Relaxed structures from a DFT study of the Si adatom on Si/Ta-terminated CuAl2-type Ta2Si(110)

They can include metastable forms and reference structures, such as a clean host or a free molecule. Learned potentials proposed many of the starting structures, and made any amorphous part.

The clean face (6 Si and 9 Ta atoms), relaxed in r2SCAN with the first 6 atoms held:
15
Lattice="5.0387 0 0 -2.5068 4.3709 0 0 0 24" pbc="T T F"
Si 0.633 1.093 6.5
Si 1.899 3.278 6.5
Ta -0.62 3.278 7.254
Ta 4.386 0.378 8.68
Ta 1.918 1.808 8.68
Ta -0.62 3.278 10.106
Si 0.633 1.093 10.885
Si 1.899 3.278 10.885
Ta 3.152 1.093 11.645
Ta 0.616 2.562 13.105
Ta -1.857 3.994 13.105
Ta 3.152 1.093 14.403
Si 0.633 1.093 15.418
Si 1.899 3.278 15.418
Ta -0.62 3.278 15.636

A slab (24 Si and 36 Ta atoms), relaxed in r2SCAN with the first 24 atoms held:
60
Lattice="10.0775 0 0 -5.0135 8.7418 0 0 0 24" pbc="T T F"
Si 0.633 1.093 6.5
Si 5.672 1.093 6.5
Si 1.899 3.278 6.5
Si 6.938 3.278 6.5
Si -1.874 5.464 6.5
Si 3.165 5.464 6.5
Si -0.608 7.649 6.5
Si 4.431 7.649 6.5
Ta -0.62 3.278 7.254
Ta 4.418 3.278 7.254
Ta -3.127 7.649 7.254
Ta 1.912 7.649 7.254
Ta 4.386 0.378 8.68
Ta 9.425 0.378 8.68
Ta 1.918 1.808 8.68
Ta 6.957 1.808 8.68
Ta 1.88 4.749 8.68
Ta 6.918 4.749 8.68
Ta -0.588 6.178 8.68
Ta 4.45 6.178 8.68
Ta -0.62 3.278 10.106
Ta 4.418 3.278 10.106
Ta -3.127 7.649 10.106
Ta 1.912 7.649 10.106
Si 0.633 1.093 10.887
Si 5.672 1.093 10.887
Si 1.899 3.278 10.887
Si 6.938 3.278 10.887
Si -1.874 5.464 10.887
Si 3.165 5.464 10.887
Si -0.608 7.649 10.887
Si 4.431 7.649 10.887
Ta 3.152 1.093 11.649
Ta 8.191 1.093 11.649
Ta 0.646 5.464 11.649
Ta 5.684 5.464 11.649
Ta 0.616 2.562 13.107
Ta 5.655 2.562 13.107
Ta -1.857 3.995 13.107
Ta 3.182 3.995 13.107
Ta -1.89 6.933 13.107
Ta 3.148 6.933 13.107
Ta -4.364 8.366 13.107
Ta 0.675 8.366 13.107
Ta 3.152 1.093 14.409
Ta 8.191 1.093 14.409
Ta 0.646 5.464 14.409
Ta 5.684 5.464 14.409
Si 0.633 1.093 15.424
Si 5.672 1.093 15.424
Si 1.899 3.278 15.424
Si 6.938 3.278 15.424
Si -1.874 5.464 15.424
Si 3.165 5.464 15.424
Si -0.608 7.649 15.424
Si 4.431 7.649 15.424
Ta -0.62 3.278 15.63
Ta 4.418 3.278 15.63
Ta -3.127 7.649 15.63
Ta 1.912 7.649 15.63

A slab (25 Si and 36 Ta atoms), relaxed in r2SCAN with the first 24 atoms held:
61
Lattice="10.0775 0 0 -5.0135 8.7418 0 0 0 24" pbc="T T F"
Si 0.633 1.093 6.5
Si 5.672 1.093 6.5
Si 1.899 3.278 6.5
Si 6.938 3.278 6.5
Si -1.874 5.464 6.5
Si 3.165 5.464 6.5
Si -0.608 7.649 6.5
Si 4.431 7.649 6.5
Ta -0.62 3.278 7.254
Ta 4.418 3.278 7.254
Ta -3.127 7.649 7.254
Ta 1.912 7.649 7.254
Ta 4.386 0.378 8.68
Ta 9.425 0.378 8.68
Ta 1.918 1.808 8.68
Ta 6.957 1.808 8.68
Ta 1.88 4.749 8.68
Ta 6.918 4.749 8.68
Ta -0.588 6.178 8.68
Ta 4.45 6.178 8.68
Ta -0.62 3.278 10.106
Ta 4.418 3.278 10.106
Ta -3.127 7.649 10.106
Ta 1.912 7.649 10.106
Si 0.623 1.089 10.88
Si 5.682 1.097 10.88
Si 1.898 3.289 10.88
Si 6.939 3.279 10.891
Si -1.874 5.463 10.891
Si 3.166 5.465 10.891
Si -0.606 7.638 10.88
Si 4.43 7.648 10.891
Ta 3.153 1.093 11.554
Ta 8.191 1.093 11.655
Ta 0.646 5.463 11.654
Ta 5.685 5.464 11.674
Ta 0.619 2.561 13.088
Ta 5.649 2.558 13.112
Ta -1.871 4.003 13.126
Ta 3.183 3.987 13.112
Ta -1.89 6.94 13.112
Ta 3.163 6.924 13.126
Ta -4.357 8.368 13.112
Ta 0.674 8.366 13.088
Ta 3.153 1.092 14.215
Ta 8.192 1.092 14.425
Ta 0.647 5.463 14.425
Ta 5.685 5.463 14.451
Si 0.615 1.115 15.399
Si 5.692 1.069 15.399
Si 1.871 3.283 15.399
Si 6.897 3.287 15.45
Si -1.902 5.495 15.45
Si -0.577 7.643 15.399
Si 3.195 5.431 15.451
Si 4.474 7.64 15.45
Ta -0.644 3.292 15.614
Ta 1.937 7.634 15.615
Ta 4.36 3.174 15.771
Ta -3.066 7.752 15.771
Si 3.153 1.092 16.811
